Relaxed crystal structures

GdCuO2 (P63/mmc), relaxed in r2SCAN:
{"group": "P6_3/mmc", "cell": {"a": 3.612, "c": 11.329}, "sites": [["Gd", "2a", 0, 0, 0], ["Cu", "2c", "1/3", "2/3", 0.25], ["O", "4f", "1/3", "2/3", 0.0908]]}

Gd2CdO4 (Fd-3m), relaxed in r2SCAN:
{"group": "Fd-3m", "origin": 2, "cell": {"a": 9.657}, "sites": [["Cd", "8a", 0.125, 0.125, 0.125], ["Gd", "16d", 0.5, 0.5, 0.5], ["O", "32e", 0.2609, 0.2609, 0.2609]]}

GdYCu2O4 (R-3m), relaxed in r2SCAN:
{"group": "R-3m", "cell": {"a": 3.572, "c": 34.007}, "sites": [["Gd", "3a", 0, 0, 0], ["Y", "3b", 0, 0, 0.5], ["Cu", "6c", 0, 0, 0.2494], ["O", "6c", 0, 0, 0.3025], ["O", "6c", 0, 0, 0.1962]]}

GdCuO2 (Pnma), relaxed in r2SCAN:
{"group": "Pnma", "cell": {"a": 11.237, "b": 3.58, "c": 5.742}, "sites": [["Gd", "4c", 0.1409, 0.25, 0.9605], ["Cu", "4c", 0.9091, 0.25, 0.5355], ["O", "4c", 0.8072, 0.25, 0.2829], ["O", "4c", 0.9443, 0.25, 0.8435]]}

GdCuO2 (I41/amd), relaxed in r2SCAN:
{"group": "I4_1/amd", "origin": 2, "cell": {"a": 6.736, "c": 10.745}, "sites": [["Gd", "8d", 0, 0, 0.5], ["Cu", "8e", 0, 0.25, 0.748], ["O", "16h", 0, 0.4799, 0.2804]]}
